Relaxed structures from a DFT study of N on O's site next to interstitial H in SiO2 (P3221)

They can include metastable forms and reference structures, such as a clean host or a free molecule. Learned potentials proposed many of the starting structures, and made any amorphous part.

A periodic cell (HNO95Si48, charge +1, net moment 1 μB), relaxed in HSE06:
145
Lattice="-12.4556 4.3147 0 -2.4911 -12.9442 0 7.4733 4.3147 10.9336" pbc="T T T"
Si -13.644 -6.375 0.011
Si -3.646 -6.37 0.033
Si -11.149 -2.053 0.022
Si -1.183 -2.052 0.02
O -4.732 -1.834 0.648
O -4.722 -10.391 0.658
O -12.217 -6.089 0.7
O -7.227 -6.104 0.684
O -9.707 -1.793 0.689
O -12.21 2.527 0.718
O -7.223 2.505 0.673
O -2.227 -6.154 0.752
O -2.247 -11.163 1.134
O -9.723 -6.825 1.107
O -4.742 -6.837 1.116
O -7.226 -2.532 1.12
O -9.712 1.793 1.111
O -4.721 1.841 1.1
O -12.185 -2.515 1.171
O -2.239 -2.509 1.155
Si -3.683 -10.863 1.797
Si -11.146 -6.557 1.81
Si -6.169 -6.569 1.813
Si -8.652 -2.258 1.816
Si -3.693 -2.26 1.8
Si -11.132 2.052 1.816
Si -6.155 2.064 1.799
Si -1.156 -6.585 1.875
O -11.641 -7.931 2.495
O -6.667 -7.932 2.507
O -9.153 -3.612 2.525
O -4.164 -3.606 2.544
O -11.615 0.687 2.523
O -6.615 0.685 2.496
O -1.721 0.73 2.503
O -1.624 -7.939 2.607
O -3.551 -9.708 2.913
O -11.012 -5.423 2.945
O -6.039 -5.412 2.928
O -8.511 -1.094 2.924
O -3.623 -1.063 2.884
O -6.048 3.213 2.927
O -1.045 -5.401 2.975
O 1.458 -1.127 2.961
Si -7.606 -8.616 3.624
Si -10.076 -4.314 3.645
Si -5.109 -4.312 3.645
Si -7.555 0 3.612
Si -2.7 0.048 3.577
Si -10.054 4.315 3.619
Si -2.623 -8.631 3.666
Si -0.057 -4.332 3.651
O -8.552 -7.516 4.32
O -8.485 1.123 4.305
O -3.615 1.134 4.32
O -3.57 -7.53 4.356
O -11.026 -3.228 4.362
O -6.051 -3.216 4.356
O -0.93 -3.194 4.421
O 1.443 1.066 4.362
O -6.642 -0.687 4.749
O -1.776 -0.689 4.7
O -9.112 3.642 4.745
O -1.744 -9.364 4.81
O -9.134 -4.996 4.761
O -4.171 -5.004 4.762
O 0.876 -5.013 4.764
O -4.184 3.654 4.758
Si -1.324 -2.032 5.419
Si -8.642 2.263 5.42
Si -8.674 -6.374 5.453
Si -3.698 -6.371 5.47
Si 1.319 -6.389 5.479
Si -6.173 -2.051 5.462
Si 1.276 2.224 5.476
Si -3.715 2.282 5.451
O -2.274 2.501 6.142
O -7.258 -6.139 6.177
O -2.266 -6.112 6.163
O -9.719 -1.817 6.189
O -4.736 -1.79 6.154
O -7.29 2.507 6.237
O 2.664 2.501 6.229
N 0.157 -1.485 6.302
H 0.259 -0.459 6.269
O 2.637 -2.535 6.447
O 0.182 1.639 6.536
O -7.274 6.102 6.545
O -4.759 -6.828 6.594
O 0.23 -6.818 6.587
O -7.218 -2.493 6.605
O -2.271 -2.504 6.608
O -4.771 1.819 6.576
Si -6.187 -6.582 7.297
Si -1.203 -6.582 7.279
Si -8.646 -2.254 7.309
Si -3.725 -2.256 7.313
Si -1.223 2.026 7.264
Si -6.178 2.058 7.319
Si 3.79 2.057 7.298
Si 1.38 -2.284 7.379
O 0.722 -3.625 7.911
O -1.675 -7.952 7.977
O 3.348 -7.934 8.024
O -4.187 -3.634 7.986
O -6.628 0.681 8.019
O -1.719 0.663 7.97
O 3.329 0.686 8.018
O -4.164 4.998 8.015
O -6.068 -5.417 8.409
O -1.095 -5.429 8.407
O 3.915 -5.388 8.407
O -3.58 -1.113 8.433
O -6.046 3.215 8.431
O -1.031 3.183 8.359
O 3.95 3.216 8.402
O 1.565 -1.184 8.509
Si 2.391 -8.627 9.121
Si -5.117 -4.33 9.113
Si -0.157 -4.329 9.099
Si -7.588 0.007 9.127
Si -2.638 -0.003 9.126
Si -5.103 4.316 9.134
Si -0.117 4.294 9.09
Si 2.45 0.007 9.18
O 1.439 -7.522 9.803
O -6.031 -3.214 9.828
O -1.057 -3.202 9.801
O 3.939 -3.172 9.803
O -3.561 1.105 9.832
O 1.422 1.062 9.813
O -6.04 5.421 9.837
O -1.061 5.385 9.804
O -4.162 -5.031 10.205
O 0.84 -4.992 10.17
O -1.669 -0.689 10.213
O 0.813 3.59 10.201
O -6.681 -0.697 10.255
O 3.389 -0.647 10.305
O -4.176 3.62 10.256
O 5.794 3.625 10.255
Si 1.321 -6.35 10.902
Si -1.183 -2.048 10.928
Si 1.296 2.236 10.919
Si -1.179 6.553 10.912

A periodic cell (HNO95Si48), relaxed in HSE06:
145
Lattice="-12.4556 4.3147 0 -2.4911 -12.9442 0 7.4733 4.3147 10.9336" pbc="T T T"
Si -3.688 -6.369 0.017
Si -6.172 -2.054 0
Si -1.198 -2.042 0.031
O -4.782 -10.351 0.715
O -12.192 -6.1 0.672
O -7.23 -6.133 0.692
O -2.258 -6.114 0.711
O -9.722 -1.805 0.703
O -4.748 -1.791 0.705
O -7.258 2.524 0.714
O -12.244 2.59 0.761
N -2.27 -11.388 1.074
O -9.716 -6.833 1.127
O -4.744 -6.829 1.145
O -12.217 -2.51 1.115
O -7.233 -2.518 1.122
O -2.265 -2.504 1.146
H 0.311 0.548 1.127
O -9.753 1.794 1.078
O -4.766 1.807 1.098
Si -3.718 -10.9 1.804
Si -11.15 -6.561 1.81
Si -6.18 -6.583 1.83
Si -1.184 -6.571 1.824
Si -8.657 -2.261 1.825
Si -3.702 -2.268 1.836
Si -11.147 2.058 1.83
Si -6.181 2.057 1.819
O -11.636 -7.923 2.523
O -6.664 -7.946 2.538
O -1.65 -7.935 2.537
O -9.138 -3.624 2.531
O -4.188 -3.647 2.508
O 0.823 -3.628 2.511
O -6.655 0.687 2.519
O -1.814 0.718 2.515
O -3.524 -9.732 2.901
O -11.025 -5.405 2.929
O -6.071 -5.424 2.946
O -1.052 -5.411 2.938
O -8.528 -1.103 2.941
O -6.048 3.205 2.944
O -3.598 -1.14 2.984
O 1.472 -1.11 2.951
Si -2.596 -8.645 3.633
Si -10.079 -4.316 3.643
Si -5.112 -4.332 3.641
Si -0.106 -4.315 3.639
Si -7.58 -0.007 3.644
Si -7.598 -8.643 3.653
Si -2.672 -0.009 3.662
Si -10.047 4.314 3.656
O -3.546 -7.553 4.34
O -1.03 -3.199 4.338
O -8.536 -7.545 4.365
O -11.008 -3.21 4.354
O -6.032 -3.224 4.359
O -8.513 1.095 4.356
O -3.613 1.056 4.414
O 1.459 1.077 4.378
O -4.168 -5.033 4.743
O -1.661 -0.678 4.728
O -1.671 -9.344 4.753
O -9.15 -5.02 4.756
O 0.833 -5.005 4.753
O -6.64 -0.701 4.755
O -9.098 3.619 4.758
O -4.175 3.599 4.768
Si -1.164 -2.031 5.443
Si -8.664 -6.377 5.47
Si -3.683 -6.395 5.452
Si 1.312 -6.367 5.468
Si -6.16 -2.062 5.469
Si -8.644 2.249 5.475
Si -3.696 2.247 5.498
Si 1.309 2.248 5.476
O 0.257 -1.757 6.148
O -7.238 -6.109 6.167
O -2.26 -6.128 6.156
O -9.726 -1.791 6.185
O -4.737 -1.8 6.175
O -7.23 2.491 6.203
O -2.252 2.507 6.163
O 2.726 2.525 6.188
O -4.752 -6.859 6.567
O 0.237 -6.826 6.578
O -7.233 -2.514 6.584
O -2.226 -2.49 6.561
O 2.727 -2.518 6.577
O 0.237 1.788 6.589
O -7.236 6.117 6.596
O -4.736 1.82 6.653
Si -6.167 -6.573 7.279
Si -1.191 -6.573 7.277
Si -8.651 -2.251 7.298
Si -3.649 -2.263 7.272
Si 1.303 -2.242 7.277
Si -6.17 2.061 7.34
Si -1.189 2.053 7.287
Si 3.797 2.067 7.302
O -4.085 -3.665 7.936
O -1.663 -7.938 7.99
O 3.325 -7.93 8.007
O 0.791 -3.601 7.97
O -1.676 0.693 7.998
O 3.321 0.704 8.015
O -4.176 5.023 8.004
O -6.632 0.7 8.066
O -6.009 -5.405 8.381
O -1.074 -5.406 8.384
O 3.94 -5.408 8.412
O -3.53 -1.123 8.409
O 1.445 -1.094 8.401
O -6.062 3.241 8.436
O -1.055 3.216 8.397
O 3.931 3.229 8.412
Si 2.379 -8.615 9.119
Si -5.047 -4.307 9.058
Si -0.139 -4.3 9.088
Si -2.606 -0.009 9.114
Si 2.377 0.004 9.12
Si -5.093 4.324 9.129
Si -0.113 4.315 9.102
Si -7.598 0.001 9.154
O -5.944 -3.144 9.706
O 1.447 -7.507 9.82
O -1.08 -3.205 9.8
O 3.902 -3.208 9.829
O -3.551 1.088 9.82
O 1.432 1.104 9.818
O -1.049 5.424 9.799
O -6.007 5.423 9.87
O -4.157 -4.999 10.213
O 0.794 -4.992 10.203
O -1.666 -0.688 10.236
O 3.3 -0.69 10.245
O -4.141 3.616 10.219
O 0.813 3.622 10.226
O 5.793 3.625 10.241
O -6.709 -0.691 10.31
Si 1.29 -6.342 10.926
Si -6.151 -2.082 10.91
Si -1.188 -2.059 10.931
Si -3.672 2.251 10.931
Si -1.192 6.577 10.916

A periodic cell (HNO95Si48, charge +1, net moment 1 μB), relaxed in DD-r2SCAN (41.7% exact exchange):
145
Lattice="-12.2604 4.2471 0 -2.4521 -12.7414 0 7.3562 4.2471 10.7833" pbc="T T T"
Si -13.424 -6.252 0.01
Si -3.581 -6.247 0.025
Si -10.961 -1.999 0.014
Si -1.155 -1.997 0.02
O -4.609 -10.229 0.616
O -7.069 -6.011 0.637
O -9.513 -1.766 0.644
O -4.617 -1.796 0.604
O -7.067 2.471 0.629
O -11.985 -6.001 0.656
O -2.147 -6.048 0.689
O -11.977 2.489 0.675
O -9.527 -6.717 1.131
O -4.622 -6.73 1.138
O -7.068 -2.491 1.144
O -9.515 1.766 1.137
O -4.606 1.802 1.127
O -2.173 -10.987 1.154
O -11.953 -2.486 1.175
O -2.165 -2.47 1.173
Si -3.62 -10.718 1.775
Si -10.961 -6.479 1.788
Si -6.062 -6.491 1.788
Si -1.13 -6.508 1.833
Si -8.508 -2.246 1.793
Si -3.628 -2.247 1.774
Si -10.948 1.997 1.794
Si -6.05 2.008 1.778
O -11.475 -7.851 2.433
O -6.585 -7.853 2.436
O -6.541 0.632 2.427
O -1.722 0.671 2.43
O -1.637 -7.861 2.511
O -9.033 -3.602 2.454
O -4.128 -3.596 2.463
O -11.456 0.632 2.452
O -3.531 -9.603 2.917
O -10.873 -5.376 2.942
O -5.976 -5.37 2.927
O -8.411 -1.118 2.924
O -3.594 -1.094 2.888
O -5.981 3.124 2.926
O -1.051 -5.365 2.96
O 1.405 -1.148 2.961
Si -2.69 0.046 3.53
Si -7.516 -8.481 3.576
Si -2.614 -8.495 3.607
Si -0.091 -4.267 3.596
Si -9.951 -4.245 3.595
Si -5.061 -4.245 3.593
Si -7.471 0 3.565
Si -9.926 4.248 3.572
O -8.444 -7.355 4.222
O -8.384 1.147 4.209
O -3.59 1.16 4.221
O -3.54 -7.369 4.253
O -10.883 -3.129 4.258
O -5.985 -3.123 4.255
O -0.965 -3.107 4.3
O 1.388 1.092 4.263
O -9.027 -4.877 4.738
O -4.131 -4.881 4.732
O 0.825 -4.887 4.743
O -6.568 -0.633 4.724
O -1.777 -0.633 4.68
O -9.016 3.62 4.734
O -4.147 3.638 4.735
O -1.73 -9.165 4.768
Si -1.308 -1.985 5.341
Si -8.526 -6.251 5.379
Si 1.305 -6.264 5.403
Si -3.629 -6.247 5.392
Si -6.069 -1.997 5.387
Si -8.491 2.247 5.353
Si 1.272 2.224 5.394
Si -3.645 2.269 5.378
O -7.095 -6.034 6.05
O -2.185 -6.013 6.037
O -4.622 -1.762 6.036
O -2.19 2.463 6.016
O -9.524 -1.783 6.064
H 0.361 -0.462 6.093
O -7.108 2.478 6.095
O 2.681 2.471 6.09
N 0.212 -1.471 6.167
O 2.671 -2.512 6.427
O -4.638 -6.724 6.538
O 0.27 -6.718 6.535
O -7.065 -2.462 6.548
O 0.233 1.635 6.483
O -4.64 1.783 6.532
O -7.106 5.999 6.502
O -2.196 -2.472 6.55
Si -6.079 -6.5 7.194
Si -1.175 -6.503 7.177
Si -8.504 -2.245 7.206
Si -3.657 -2.244 7.211
Si -6.064 2.003 7.216
Si -1.19 1.976 7.162
Si 3.742 1.999 7.195
Si 1.379 -2.283 7.29
O -1.679 -7.869 7.828
O -4.148 -3.616 7.843
O 0.695 -3.611 7.779
O -1.705 0.609 7.818
O 3.26 -7.856 7.869
O -6.559 0.631 7.865
O 3.237 0.63 7.859
O -4.127 4.879 7.861
O -5.998 -5.375 8.331
O -1.107 -5.383 8.325
O 3.825 -5.351 8.33
O -3.548 -1.131 8.348
O -1.052 3.096 8.287
O 3.855 3.117 8.33
O 1.493 -1.195 8.426
O -5.977 3.122 8.355
Si 2.32 -8.497 8.995
Si -5.068 -4.26 8.99
Si -0.187 -4.263 8.977
Si -7.5 0.005 9
Si -2.618 -0.001 8.992
Si 2.372 0.008 9.047
Si -5.05 4.249 9.007
Si -0.15 4.23 8.967
O 1.386 -7.369 9.634
O -1.074 -3.113 9.629
O 3.844 -3.089 9.631
O -3.525 1.133 9.647
O 1.371 1.091 9.643
O -1.075 5.347 9.633
O -5.974 -3.124 9.654
O -5.972 5.376 9.665
O -4.125 -4.904 10.109
O 0.793 -4.877 10.074
O -6.597 -0.642 10.149
O -1.665 -0.635 10.108
O -4.129 3.609 10.15
O 0.771 3.581 10.101
O 5.681 3.61 10.149
O 3.304 -0.601 10.185
Si 1.306 -6.233 10.756
Si -1.155 -1.993 10.777
Si 1.285 2.229 10.771
Si -1.151 6.478 10.765

A periodic cell (HNO95Si48), relaxed in DD-r2SCAN (41.7% exact exchange):
145
Lattice="-12.2604 4.2471 0 -2.4521 -12.7414 0 7.3562 4.2471 10.7833" pbc="T T T"
Si -3.616 -6.245 0.014
Si -1.167 -1.986 0.028
O -11.945 -6.001 0.619
O -7.068 -6.029 0.643
O -4.654 -10.189 0.664
O -2.175 -6.01 0.663
O -9.525 -1.771 0.656
O -4.628 -1.757 0.658
O -12.001 2.538 0.707
O -7.091 2.49 0.662
N -2.176 -11.2 1.104
O -11.98 -2.475 1.138
O -7.074 -2.481 1.141
O -9.544 1.763 1.109
O -4.639 1.781 1.124
O -9.513 -6.725 1.151
O -4.623 -6.724 1.162
O -2.183 -2.466 1.165
H 0.404 0.547 1.19
Si -3.647 -10.749 1.781
Si -10.959 -6.479 1.784
Si -6.069 -6.501 1.801
Si -1.154 -6.491 1.798
Si -3.631 -2.251 1.809
Si -8.51 -2.247 1.798
Si -10.957 2.001 1.805
Si -6.069 2.005 1.794
O -11.476 -7.84 2.448
O -4.143 -3.627 2.437
O -11.47 0.636 2.446
O -6.574 0.637 2.446
O -1.799 0.662 2.439
O -6.583 -7.861 2.462
O -1.655 -7.854 2.459
O -9.02 -3.609 2.457
O -3.509 -9.619 2.91
O -10.879 -5.36 2.928
O -5.996 -5.378 2.94
O -1.06 -5.368 2.937
O -8.417 -1.127 2.938
O 1.419 -1.125 2.942
O -5.979 3.117 2.942
O -3.565 -1.156 2.975
Si -7.506 -8.502 3.602
Si -2.589 -8.507 3.583
Si -5.058 -4.26 3.589
Si -9.95 -4.246 3.593
Si -0.133 -4.247 3.592
Si -7.487 -0.006 3.593
Si -2.655 -0.005 3.608
Si -9.916 4.249 3.605
O -3.517 -7.387 4.243
O -1.044 -3.107 4.238
O -8.429 -7.38 4.263
O -10.864 -3.116 4.255
O -5.966 -3.13 4.256
O -8.408 1.117 4.257
O -3.581 1.091 4.306
O 1.412 1.104 4.281
O -1.669 -9.151 4.725
O -9.03 -4.893 4.731
O -4.125 -4.905 4.718
O 0.793 -4.882 4.731
O -6.557 -0.644 4.727
O -1.662 -0.624 4.703
O -8.978 3.604 4.728
O -4.133 3.594 4.742
Si -8.515 -6.251 5.394
Si -3.611 -6.265 5.378
Si 1.304 -6.243 5.394
Si -6.05 -2.005 5.392
Si -1.135 -1.976 5.367
Si -8.495 2.236 5.398
Si -3.624 2.24 5.418
Si 1.301 2.241 5.401
O -7.075 -6.011 6.043
O -2.174 -6.024 6.033
O -4.613 -1.772 6.05
O 0.301 -1.73 6.023
O -2.17 2.471 6.039
O -9.525 -1.76 6.06
O -7.066 2.453 6.076
O 2.733 2.493 6.064
O -4.627 -6.747 6.518
O 0.282 -6.721 6.529
O -7.071 -2.476 6.53
O -2.141 -2.454 6.512
O 2.733 -2.479 6.527
O 0.282 1.764 6.538
O -7.074 6.022 6.543
O -4.612 1.789 6.593
Si -6.057 -6.489 7.18
Si -1.159 -6.491 7.178
Si -8.502 -2.239 7.196
Si -3.578 -2.25 7.173
Si 1.295 -2.228 7.176
Si -6.058 2.005 7.234
Si -1.158 2.001 7.187
Si 3.751 2.014 7.201
O -1.662 -7.854 7.841
O -4.041 -3.646 7.796
O 0.756 -3.585 7.823
O -1.671 0.642 7.85
O 3.249 -7.848 7.857
O -6.549 0.644 7.912
O 3.244 0.651 7.861
O -4.13 4.904 7.856
O -5.943 -5.356 8.304
O -1.082 -5.361 8.309
O 3.852 -5.366 8.335
O -3.501 -1.141 8.327
O 1.392 -1.115 8.321
O -1.069 3.13 8.319
O 3.844 3.137 8.338
O -5.988 3.148 8.353
Si -4.996 -4.236 8.936
Si 2.315 -8.478 8.994
Si -0.163 -4.231 8.964
Si -7.502 -0.001 9.026
Si -2.592 -0.005 8.988
Si 2.312 0.005 8.991
Si -5.042 4.259 9.001
Si -0.14 4.25 8.977
O -5.878 -3.053 9.535
O 1.397 -7.347 9.645
O -1.088 -3.111 9.629
O -3.521 1.116 9.645
O 1.385 1.131 9.643
O -1.06 5.384 9.626
O 3.822 -3.118 9.657
O -5.947 5.383 9.686
O -4.121 -4.876 10.116
O 0.76 -4.868 10.103
O -1.665 -0.632 10.132
O 3.226 -0.637 10.137
O -4.105 3.606 10.121
O 0.775 3.61 10.123
O 5.682 3.616 10.139
O -6.619 -0.641 10.2
Si 1.284 -6.218 10.776
Si -6.035 -2.023 10.758
Si -1.156 -2.001 10.781
Si -3.604 2.241 10.781
Si 1.293 2.251 10.782
Si -1.159 6.5 10.767

A periodic cell (HNO95Si48, charge +1, net moment 1 μB), relaxed in r2SCAN:
145
Lattice="-12.2978 4.2601 0 -2.4596 -12.7802 0 7.3787 4.2601 10.8319" pbc="T T T"
Si -13.46 -6.26 0.01
Si -3.592 -6.256 0.018
Si -10.988 -1.995 0.011
Si -1.153 -1.992 0.02
O -4.599 -10.255 0.6
O -11.995 -6.01 0.635
O -7.064 -6.021 0.621
O -9.517 -1.764 0.628
O -4.606 -1.787 0.588
O -7.061 2.493 0.614
O -2.131 -6.045 0.658
O -11.987 2.508 0.658
O -2.153 -11.029 1.184
O -9.529 -6.75 1.16
O -4.608 -6.76 1.166
O -11.969 -2.504 1.193
O -7.063 -2.507 1.174
O -2.147 -2.486 1.199
O -9.517 1.764 1.169
O -4.595 1.793 1.159
Si -3.626 -10.764 1.786
Si -10.99 -6.51 1.796
Si -6.074 -6.522 1.799
Si -1.134 -6.535 1.829
Si -8.529 -2.265 1.805
Si -3.633 -2.264 1.784
Si -10.976 1.993 1.804
Si -6.064 2.004 1.79
O -11.517 -7.904 2.422
O -6.606 -7.908 2.428
O -9.063 -3.644 2.445
O -4.145 -3.638 2.449
O -11.494 0.605 2.442
O -6.571 0.607 2.419
O -1.728 0.64 2.42
O -1.658 -7.911 2.483
O -3.625 -1.118 2.929
O -3.567 -9.654 2.957
O -10.931 -5.411 2.978
O -6.016 -5.406 2.965
O -1.078 -5.4 2.989
O 1.386 -1.17 3.001
O -8.462 -1.141 2.964
O -6.02 3.115 2.966
Si -7.548 -8.508 3.597
Si -2.634 -8.519 3.617
Si -9.995 -4.259 3.613
Si -5.086 -4.259 3.609
Si -0.107 -4.283 3.61
Si -7.509 -0.001 3.585
Si -2.707 0.044 3.55
Si -9.97 4.262 3.591
O -8.489 -7.358 4.222
O -3.572 -7.372 4.249
O -8.437 1.167 4.209
O -3.621 1.183 4.218
O -10.941 -3.118 4.252
O -6.024 -3.114 4.251
O -0.999 -3.099 4.285
O 1.367 1.113 4.264
O -1.784 -0.603 4.73
O -1.727 -9.156 4.799
O -9.065 -4.865 4.787
O -4.146 -4.866 4.777
O 0.815 -4.873 4.789
O -6.595 -0.606 4.772
O -9.048 3.66 4.78
O -4.163 3.677 4.784
Si -8.545 -6.259 5.407
Si -3.632 -6.256 5.416
Si 1.313 -6.272 5.427
Si -6.083 -1.994 5.412
Si -1.295 -1.978 5.37
Si -8.51 2.266 5.378
Si -3.647 2.285 5.405
Si 1.289 2.252 5.416
O -2.162 -6.022 6.042
O -4.611 -1.757 6.044
H 0.437 -0.492 6.039
O -2.168 2.481 6.023
O -7.087 -6.035 6.054
O -9.526 -1.777 6.064
O -7.099 2.497 6.099
O 2.73 2.498 6.082
N 0.242 -1.496 6.165
O 2.709 -2.528 6.488
O 0.27 1.657 6.541
O -4.623 -6.754 6.59
O 0.3 -6.752 6.591
O -7.061 -2.484 6.599
O -2.178 -2.501 6.593
O -4.624 1.774 6.585
O -7.094 6.003 6.561
Si -6.089 -6.529 7.226
Si -1.172 -6.534 7.211
Si -8.526 -2.265 7.236
Si -3.661 -2.262 7.243
Si -6.074 1.997 7.25
Si -1.183 1.979 7.199
Si 3.761 1.996 7.224
Si 1.372 -2.298 7.315
O -1.69 -7.922 7.842
O 0.698 -3.653 7.799
O -1.704 0.587 7.835
O -9.039 -3.651 7.877
O -4.165 -3.654 7.859
O -6.587 0.604 7.876
O 3.229 0.604 7.86
O -4.146 4.866 7.871
O -6.036 -5.411 8.394
O -1.131 -5.419 8.386
O 3.814 -5.391 8.39
O -3.569 -1.152 8.405
O -6.015 3.111 8.416
O -1.085 3.094 8.356
O 3.842 3.103 8.394
O 1.453 -1.209 8.479
Si 2.313 -8.524 9.035
Si -5.096 -4.271 9.034
Si -0.198 -4.277 9.021
Si -7.536 0.002 9.039
Si -2.629 0.001 9.032
Si -0.164 4.248 9.011
Si -5.076 4.262 9.047
Si 2.353 0.013 9.078
O 1.366 -7.376 9.656
O -6.018 -3.114 9.673
O -1.1 -3.105 9.651
O 3.83 -3.085 9.651
O 1.349 1.12 9.663
O -3.554 1.155 9.664
O -6.012 5.409 9.687
O -1.101 5.39 9.655
O 0.789 -4.866 10.148
O -4.143 -4.884 10.184
O -6.622 -0.614 10.217
O -1.672 -0.608 10.181
O 3.296 -0.58 10.238
O 0.767 3.628 10.176
O -4.141 3.65 10.215
O 5.696 3.65 10.215
Si 1.314 -6.246 10.808
Si -1.152 -1.991 10.828
Si 1.293 2.252 10.823
Si -1.149 6.514 10.818

A periodic cell (HNO95Si48), relaxed in r2SCAN:
145
Lattice="-12.2978 4.2601 0 -2.4596 -12.7802 0 7.3787 4.2601 10.8319" pbc="T T T"
Si -3.621 -6.254 0.012
Si -6.076 -1.992 -0.001
Si -1.165 -1.983 0.025
O -4.643 -10.209 0.648
O -11.952 -6.009 0.598
O -7.062 -6.036 0.622
O -2.155 -6.018 0.643
O -9.527 -1.765 0.637
O -4.615 -1.751 0.64
O -7.084 2.51 0.641
O -12.009 2.551 0.685
N -2.157 -11.229 1.128
O -9.543 1.756 1.141
O -9.513 -6.755 1.18
O -4.61 -6.757 1.187
O -11.99 -2.495 1.166
O -7.068 -2.499 1.169
O -2.163 -2.485 1.191
H 0.443 0.55 1.218
O -4.626 1.773 1.154
Si -3.652 -10.792 1.791
Si -10.986 -6.509 1.792
Si -6.08 -6.531 1.808
Si -1.153 -6.523 1.806
Si -8.53 -2.265 1.806
Si -3.635 -2.268 1.817
Si -10.984 1.994 1.814
Si -6.082 2.001 1.803
O -11.515 -7.893 2.436
O -6.608 -7.914 2.448
O -1.669 -7.909 2.445
O -4.158 -3.665 2.426
O -9.053 -3.65 2.444
O -11.51 0.608 2.436
O -6.601 0.611 2.435
O -1.804 0.632 2.426
O -3.548 -9.668 2.952
O -10.936 -5.396 2.965
O -6.034 -5.413 2.975
O -1.087 -5.405 2.973
O -8.466 -1.15 2.975
O -3.595 -1.178 3.01
O 1.399 -1.145 2.977
O -6.02 3.108 2.979
Si -7.541 -8.527 3.618
Si -2.611 -8.533 3.6
Si -9.993 -4.259 3.609
Si -5.085 -4.273 3.605
Si -0.147 -4.261 3.609
Si -7.524 -0.006 3.61
Si -2.671 -0.006 3.624
Si -9.959 4.262 3.621
O -3.551 -7.388 4.239
O -1.073 -3.099 4.234
O -8.478 -7.382 4.259
O -10.921 -3.106 4.25
O -6.009 -3.121 4.25
O -8.46 1.138 4.255
O -3.611 1.115 4.298
O 1.393 1.126 4.278
O -1.673 -0.598 4.75
O -1.679 -9.148 4.77
O -9.063 -4.878 4.776
O -4.141 -4.888 4.763
O 0.789 -4.868 4.777
O -6.583 -0.617 4.773
O -9.011 3.643 4.772
O -4.149 3.636 4.786
Si -8.535 -6.259 5.419
Si -3.615 -6.271 5.403
Si 1.313 -6.252 5.419
Si -6.063 -2.002 5.415
Si -1.133 -1.973 5.393
Si -8.515 2.252 5.423
Si -3.627 2.258 5.44
Si 1.312 2.26 5.425
O -7.069 -6.019 6.046
O -2.152 -6.031 6.037
O 0.329 -1.729 6.027
O -2.149 2.49 6.042
O -9.526 -1.755 6.064
O -4.6 -1.77 6.054
O -7.059 2.47 6.077
O 2.77 2.513 6.067
O -4.612 -6.776 6.571
O 0.31 -6.753 6.583
O -7.066 -2.497 6.582
O -2.12 -2.474 6.566
O 2.769 -2.496 6.583
O -4.598 1.782 6.641
O 0.311 1.762 6.592
O -7.067 6.03 6.596
Si -6.069 -6.519 7.213
Si -1.156 -6.521 7.211
Si -8.523 -2.257 7.228
Si -3.583 -2.268 7.206
Si 1.305 -2.247 7.209
Si -1.155 1.998 7.219
Si 3.769 2.009 7.233
Si -6.069 1.998 7.263
O -4.057 -3.686 7.813
O 0.756 -3.626 7.838
O -1.672 -7.907 7.854
O -9.046 -3.642 7.868
O -6.572 0.615 7.92
O -1.679 0.616 7.862
O 3.248 0.623 7.871
O -4.146 4.889 7.868
O -5.985 -5.39 8.366
O -1.107 -5.396 8.371
O 3.841 -5.402 8.396
O -3.534 -1.162 8.385
O 1.37 -1.136 8.381
O -6.027 3.137 8.411
O -1.097 3.122 8.381
O 3.832 3.127 8.4
Si 2.309 -8.505 9.035
Si -5.025 -4.249 8.978
Si -0.176 -4.244 9.007
Si -2.612 -0.005 9.028
Si 2.306 0.005 9.03
Si -5.07 4.271 9.04
Si -0.154 4.264 9.018
Si -7.535 -0.002 9.065
O -5.917 -3.042 9.554
O -1.086 5.42 9.647
O 1.378 -7.351 9.666
O -1.114 -3.102 9.65
O 3.814 -3.11 9.675
O -3.554 1.139 9.665
O 1.368 1.153 9.664
O -5.991 5.417 9.701
O -4.142 -4.862 10.188
O 0.756 -4.854 10.175
O -1.674 -0.605 10.2
O 3.231 -0.611 10.203
O -4.124 3.647 10.192
O 0.772 3.651 10.192
O 5.695 3.656 10.207
O -6.64 -0.614 10.265
Si 1.293 -6.227 10.826
Si -6.046 -2.016 10.805
Si -1.153 -1.996 10.829
Si -3.61 2.258 10.83
Si -1.157 6.53 10.818
